Relaxed structures from a DFT study of the Σ99 (557)[1-10] symmetric tilt grain boundary in fcc Au

They can include metastable forms and reference structures, such as a clean host or a free molecule. Learned potentials proposed many of the starting structures, and made any amorphous part.

One form of the boundary (Au58), relaxed in r2SCAN:
{"group": "Cmc2_1", "cell": {"a": 2.916, "b": 29.018, "c": 24.343}, "sites": [["Au", "4a", 0, 0.0006, 0.7819], ["Au", "4a", 0, 0.0264, 0.9793], ["Au", "4a", 0, 0.0368, 0.1778], ["Au", "4a", 0, 0.0495, 0.5866], ["Au", "4a", 0, 0.0716, 0.3688], ["Au", "4a", 0, 0.0872, 0.8346], ["Au", "4a", 0, 0.1152, 0.0418], ["Au", "4a", 0, 0.1301, 0.7255], ["Au", "4a", 0, 0.1348, 0.5219], ["Au", "4a", 0, 0.1613, 0.3177], ["Au", "4a", 0, 0.1863, 0.9168], ["Au", "4a", 0, 0.2002, 0.1205], ["Au", "4a", 0, 0.2147, 0.6161], ["Au", "4a", 0, 0.2298, 0.4145], ["Au", "4a", 0, 0.2521, 0.8147], ["Au", "4a", 0, 0.2792, 0.2161], ["Au", "4a", 0, 0.2808, 0.0153], ["Au", "4a", 0, 0.3031, 0.518], ["Au", "4a", 0, 0.3103, 0.7216], ["Au", "4a", 0, 0.3319, 0.3173], ["Au", "4a", 0, 0.3545, 0.9199], ["Au", "4a", 0, 0.3702, 0.1239], ["Au", "4a", 0, 0.3827, 0.6464], ["Au", "4a", 0, 0.3951, 0.4388], ["Au", "4a", 0, 0.4112, 0.7625], ["Au", "4a", 0, 0.4424, 0.978], ["Au", "4a", 0, 0.4519, 0.1946], ["Au", "4a", 0, 0.4656, 0.5777], ["Au", "4a", 0, 0.4878, 0.3816]]}

One form of the boundary (Au58), relaxed in r2SCAN:
{"group": "Cmc2_1", "cell": {"a": 2.916, "b": 29.018, "c": 24.346}, "sites": [["Au", "4a", 0, 0.0011, 0.6241], ["Au", "4a", 0, 0.0269, 0.427], ["Au", "4a", 0, 0.036, 0.2284], ["Au", "4a", 0, 0.0497, 0.819], ["Au", "4a", 0, 0.0709, 0.0371], ["Au", "4a", 0, 0.0878, 0.5717], ["Au", "4a", 0, 0.1152, 0.3641], ["Au", "4a", 0, 0.131, 0.6807], ["Au", "4a", 0, 0.1346, 0.8843], ["Au", "4a", 0, 0.1605, 0.0883], ["Au", "4a", 0, 0.1869, 0.4892], ["Au", "4a", 0, 0.1997, 0.2854], ["Au", "4a", 0, 0.2152, 0.7898], ["Au", "4a", 0, 0.2292, 0.9914], ["Au", "4a", 0, 0.2528, 0.5911], ["Au", "4a", 0, 0.2784, 0.1898], ["Au", "4a", 0, 0.281, 0.3906], ["Au", "4a", 0, 0.303, 0.8879], ["Au", "4a", 0, 0.311, 0.6843], ["Au", "4a", 0, 0.3311, 0.0887], ["Au", "4a", 0, 0.355, 0.4862], ["Au", "4a", 0, 0.3697, 0.2823], ["Au", "4a", 0, 0.3833, 0.7595], ["Au", "4a", 0, 0.3945, 0.9673], ["Au", "4a", 0, 0.4119, 0.6436], ["Au", "4a", 0, 0.4428, 0.4277], ["Au", "4a", 0, 0.4511, 0.2111], ["Au", "4a", 0, 0.4658, 0.8286], ["Au", "4a", 0, 0.4872, 0.0247]]}

One form of the boundary (Au58), relaxed in r2SCAN:
{"group": "Cmc2_1", "cell": {"a": 2.916, "b": 29.018, "c": 24.346}, "sites": [["Au", "4a", 0, 0.0009, 0.4631], ["Au", "4a", 0, 0.0271, 0.2662], ["Au", "4a", 0, 0.0359, 0.0676], ["Au", "4a", 0, 0.0495, 0.6578], ["Au", "4a", 0, 0.0709, 0.876], ["Au", "4a", 0, 0.0878, 0.4108], ["Au", "4a", 0, 0.1155, 0.2032], ["Au", "4a", 0, 0.1313, 0.5196], ["Au", "4a", 0, 0.1344, 0.7231], ["Au", "4a", 0, 0.1605, 0.9272], ["Au", "4a", 0, 0.1871, 0.3279], ["Au", "4a", 0, 0.1998, 0.1242], ["Au", "4a", 0, 0.215, 0.6288], ["Au", "4a", 0, 0.229, 0.8304], ["Au", "4a", 0, 0.2529, 0.4301], ["Au", "4a", 0, 0.2782, 0.0288], ["Au", "4a", 0, 0.2812, 0.2296], ["Au", "4a", 0, 0.3027, 0.7266], ["Au", "4a", 0, 0.3112, 0.5232], ["Au", "4a", 0, 0.3311, 0.9275], ["Au", "4a", 0, 0.3552, 0.325], ["Au", "4a", 0, 0.3699, 0.1212], ["Au", "4a", 0, 0.3834, 0.5985], ["Au", "4a", 0, 0.3944, 0.8065], ["Au", "4a", 0, 0.4119, 0.4828], ["Au", "4a", 0, 0.4431, 0.2664], ["Au", "4a", 0, 0.451, 0.0498], ["Au", "4a", 0, 0.4656, 0.6678], ["Au", "4a", 0, 0.4871, 0.8637]]}

One form of the boundary (Au58), relaxed in r2SCAN:
{"group": "Cmc2_1", "cell": {"a": 2.916, "b": 29.018, "c": 24.346}, "sites": [["Au", "4a", 0, 0.0128, 0.7562], ["Au", "4a", 0, 0.0342, 0.5601], ["Au", "4a", 0, 0.0489, 0.9426], ["Au", "4a", 0, 0.0572, 0.1591], ["Au", "4a", 0, 0.0881, 0.3751], ["Au", "4a", 0, 0.1054, 0.6988], ["Au", "4a", 0, 0.1167, 0.491], ["Au", "4a", 0, 0.1303, 0.0138], ["Au", "4a", 0, 0.145, 0.2177], ["Au", "4a", 0, 0.1688, 0.8202], ["Au", "4a", 0, 0.189, 0.4158], ["Au", "4a", 0, 0.197, 0.6193], ["Au", "4a", 0, 0.219, 0.1221], ["Au", "4a", 0, 0.2216, 0.9213], ["Au", "4a", 0, 0.2472, 0.3226], ["Au", "4a", 0, 0.2708, 0.7228], ["Au", "4a", 0, 0.2849, 0.5213], ["Au", "4a", 0, 0.3003, 0.0169], ["Au", "4a", 0, 0.3131, 0.2206], ["Au", "4a", 0, 0.3394, 0.8198], ["Au", "4a", 0, 0.3654, 0.6158], ["Au", "4a", 0, 0.369, 0.4122], ["Au", "4a", 0, 0.3848, 0.0956], ["Au", "4a", 0, 0.4122, 0.3032], ["Au", "4a", 0, 0.429, 0.7686], ["Au", "4a", 0, 0.4503, 0.5505], ["Au", "4a", 0, 0.4639, 0.9599], ["Au", "4a", 0, 0.4731, 0.1585], ["Au", "4a", 0, 0.4989, 0.3556]]}

One form of the boundary (Au68), relaxed in r2SCAN:
68
Lattice="2.9164 0 0 1.4582 14.5091 0 0 0 28.7446" pbc="T T T"
Au 2.187 3.056 0.026
Au 0.729 0.585 0.306
Au 3.646 12.609 0.365
Au 2.187 10.144 0.75
Au 3.646 7.684 1.314
Au 2.187 5.19 1.966
Au 0.729 2.773 2.562
Au 2.187 0.279 2.72
Au 2.187 12.276 2.813
Au 3.646 9.8 3.318
Au 2.187 7.392 3.778
Au 0.729 4.978 4.616
Au 2.187 2.559 5.067
Au 2.187 14.503 5.129
Au 3.646 11.863 5.224
Au 3.646 7.352 6.16
Au 2.187 9.852 6.617
Au 0.729 3.497 7.42
Au 2.187 12.817 7.447
Au 2.187 0.911 7.453
Au 2.187 5.872 8.123
Au 3.646 8.378 8.759
Au 2.187 10.784 9.378
Au 3.646 13.282 9.824
Au 0.729 1.273 9.856
Au 2.187 3.732 10.025
Au 0.729 6.189 10.661
Au 2.187 8.655 11.29
Au 3.646 11.131 11.893
Au 2.187 1.594 12.285
Au 2.187 13.616 12.252
Au 0.729 4.05 12.587
Au 2.187 6.507 13.181
Au 3.646 8.982 13.811
Au 2.187 11.453 14.398
Au 0.729 1.9 14.737
Au 3.646 13.924 14.678
Au 2.187 4.365 15.122
Au 0.729 6.825 15.686
Au 2.187 9.319 16.338
Au 3.646 11.736 16.934
Au 2.187 14.23 17.093
Au 2.187 2.233 17.185
Au 0.729 4.71 17.691
Au 2.187 7.117 18.15
Au 3.646 9.531 18.988
Au 2.187 11.951 19.439
Au 2.187 0.007 19.501
Au 0.729 2.646 19.597
Au 0.729 7.157 20.533
Au 2.187 4.658 20.989
Au 2.187 1.692 21.82
Au 3.646 11.012 21.792
Au 2.187 13.598 21.825
Au 2.187 8.637 22.495
Au 0.729 6.131 23.131
Au 2.187 3.726 23.75
Au 0.729 1.227 24.197
Au 3.646 13.236 24.228
Au 2.187 10.777 24.397
Au 3.646 8.32 25.033
Au 2.187 5.854 25.662
Au 0.729 3.378 26.265
Au 2.187 0.893 26.624
Au 2.187 12.915 26.657
Au 3.646 10.459 26.96
Au 2.187 8.003 27.554
Au 0.729 5.527 28.183

The cleaved cell (Au68), relaxed in r2SCAN:
68
Lattice="2.9164 0 0 1.4582 14.5091 0 0 0 41.7446" pbc="T T F"
Au 2.19 13.695 7.32
Au 2.19 1.576 7.624
Au 2.19 6.318 7.756
Au 0.732 3.922 8.071
Au 3.649 8.688 8.137
Au 2.19 11.039 8.625
Au 3.649 13.296 9.67
Au 0.732 1.298 10.14
Au 0.732 6.183 10.21
Au 2.19 3.733 10.69
Au 2.19 8.653 10.686
Au 3.649 11.01 11.397
Au 2.19 13.45 12.107
Au 2.19 1.416 12.615
Au 2.19 6.286 12.629
Au 0.732 3.862 13.231
Au 3.649 8.739 13.226
Au 2.19 11.142 13.955
Au 3.649 13.585 14.575
Au 0.732 1.541 15.102
Au 0.732 6.415 15.08
Au 2.19 3.995 15.77
Au 2.19 8.835 15.804
Au 3.649 11.222 16.483
Au 2.19 13.667 17.05
Au 2.19 6.489 17.545
Au 2.19 1.614 17.571
Au 0.732 4.046 18.282
Au 3.649 8.877 18.437
Au 2.19 11.312 18.983
Au 3.649 13.754 19.542
Au 0.732 6.471 20.005
Au 0.732 1.668 20.061
Au 2.19 3.985 20.819
Au 3.649 10.027 21.115
Au 2.19 12.516 21.727
Au 2.19 7.784 22.07
Au 2.19 0.53 22.229
Au 0.732 5.424 22.828
Au 2.19 3.059 23.599
Au 2.19 10.304 23.646
Au 3.649 12.769 24.222
Au 3.649 7.948 24.559
Au 0.732 0.761 24.67
Au 2.19 5.567 25.331
Au 0.732 3.253 26.217
Au 3.649 10.479 26.156
Au 2.19 12.934 26.702
Au 2.19 8.101 27.025
Au 2.19 0.9 27.126
Au 0.732 5.73 27.854
Au 2.19 10.596 28.691
Au 2.19 3.399 28.783
Au 3.649 13.035 29.188
Au 3.649 8.213 29.504
Au 0.732 1.002 29.568
Au 2.19 5.85 30.405
Au 3.649 10.681 31.238
Au 0.732 3.574 31.313
Au 2.19 13.15 31.659
Au 2.19 1.158 31.974
Au 2.19 8.248 31.958
Au 0.732 6.082 33.182
Au 2.19 3.781 33.859
Au 2.19 11.174 33.864
Au 3.649 13.565 34.179
Au 3.649 8.807 34.278
Au 0.732 1.451 34.425

The cleaved cell (Au68), relaxed in r2SCAN under constraints:
68
Lattice="2.9164 0 0 1.4582 14.5091 0 0 0 41.7446" pbc="T T F"
Au 3.646 8.958 7.144
Au 2.187 11.347 7.479
Au 3.646 13.711 7.821
Au 0.729 1.597 7.934
Au 2.187 3.983 8.211
Au 0.729 6.37 8.559
Au 2.187 8.686 9.513
Au 3.646 11.189 10.031
Au 2.187 1.614 10.441
Au 2.187 13.644 10.355
Au 0.729 4.095 10.742
Au 2.187 6.495 11.307
Au 3.646 8.982 11.956
Au 2.187 11.453 12.544
Au 3.646 13.924 12.824
Au 0.729 1.9 12.883
Au 2.187 4.365 13.268
Au 0.729 6.825 13.832
Au 2.187 9.319 14.484
Au 3.646 11.736 15.08
Au 2.187 14.23 15.238
Au 2.187 2.233 15.33
Au 0.729 4.71 15.836
Au 2.187 7.117 16.296
Au 3.646 9.531 17.134
Au 2.187 0.007 17.646
Au 2.187 11.951 17.585
Au 0.729 2.646 17.742
Au 0.729 7.157 18.678
Au 2.187 4.658 19.134
Au 3.646 11.012 19.937
Au 2.187 1.692 19.965
Au 2.187 13.598 19.971
Au 2.187 8.637 20.64
Au 0.729 6.131 21.276
Au 2.187 3.726 21.895
Au 0.729 1.227 22.342
Au 3.646 13.236 22.374
Au 2.187 10.777 22.543
Au 3.646 8.32 23.179
Au 2.187 5.854 23.807
Au 0.729 3.378 24.411
Au 2.187 0.893 24.77
Au 2.187 12.915 24.803
Au 3.646 10.459 25.105
Au 2.187 8.003 25.699
Au 0.729 5.545 26.336
Au 2.187 3.06 26.879
Au 0.729 0.556 27.21
Au 3.646 12.578 27.272
Au 2.187 10.107 27.652
Au 3.646 7.652 28.274
Au 2.187 5.207 28.863
Au 0.729 2.701 29.344
Au 2.187 0.188 29.646
Au 2.187 12.199 29.74
Au 3.646 9.721 30.21
Au 2.187 7.356 30.868
Au 0.729 4.861 31.336
Au 2.187 2.345 31.795
Au 2.187 14.331 32.073
Au 3.646 11.761 32.16
Au 2.187 9.443 33.088
Au 0.729 7.041 33.41
Au 2.187 4.659 33.867
Au 0.729 2.288 34.304
Au 2.187 12.02 34.532
Au 3.646 14.427 34.601

The cleaved cell (Au68), relaxed in r2SCAN under constraints:
68
Lattice="2.9164 0 0 1.4582 14.5091 0 0 0 41.7446" pbc="T T F"
Au 0.729 5.919 6.983
Au 2.187 8.319 7.297
Au 3.646 10.663 7.827
Au 2.187 13.051 8.209
Au 2.187 0.956 8.337
Au 0.729 3.378 8.519
Au 2.187 5.773 9.353
Au 3.646 8.326 9.834
Au 2.187 10.802 10.368
Au 0.729 1.198 10.845
Au 3.646 13.25 10.766
Au 2.187 3.628 11.206
Au 0.729 6.153 11.77
Au 2.187 8.649 12.328
Au 3.646 11.103 12.891
Au 2.187 1.521 13.319
Au 2.187 13.557 13.253
Au 0.729 4.01 13.693
Au 2.187 6.509 14.244
Au 3.646 8.982 14.86
Au 2.187 11.453 15.448
Au 3.646 13.924 15.728
Au 0.729 1.9 15.787
Au 2.187 4.365 16.172
Au 0.729 6.825 16.736
Au 2.187 9.319 17.388
Au 3.646 11.736 17.984
Au 2.187 14.23 18.143
Au 2.187 2.233 18.235
Au 0.729 4.71 18.741
Au 2.187 7.117 19.2
Au 3.646 9.531 20.038
Au 2.187 11.951 20.489
Au 2.187 0.007 20.551
Au 0.729 2.646 20.647
Au 0.729 7.157 21.583
Au 2.187 4.658 22.039
Au 3.646 11.012 22.842
Au 2.187 1.692 22.87
Au 2.187 13.598 22.875
Au 2.187 8.637 23.545
Au 0.729 6.131 24.181
Au 2.187 3.726 24.8
Au 0.729 1.227 25.247
Au 3.646 13.236 25.278
Au 2.187 10.777 25.447
Au 3.646 8.32 26.083
Au 2.187 5.854 26.712
Au 0.729 3.378 27.315
Au 2.187 0.893 27.674
Au 2.187 12.915 27.707
Au 3.646 10.459 28.01
Au 2.187 8.003 28.604
Au 0.729 5.499 29.228
Au 2.187 2.961 29.771
Au 0.729 0.414 30.061
Au 3.646 12.428 30.21
Au 2.187 10.054 30.665
Au 3.646 7.597 31.126
Au 2.187 5.064 31.696
Au 0.729 2.476 32.19
Au 3.646 14.332 32.407
Au 2.187 11.986 33.085
Au 3.646 9.602 33.266
Au 2.187 7.215 33.678
Au 0.729 4.84 34.201
Au 2.187 2.492 34.7
Au 0.729 0.084 34.762
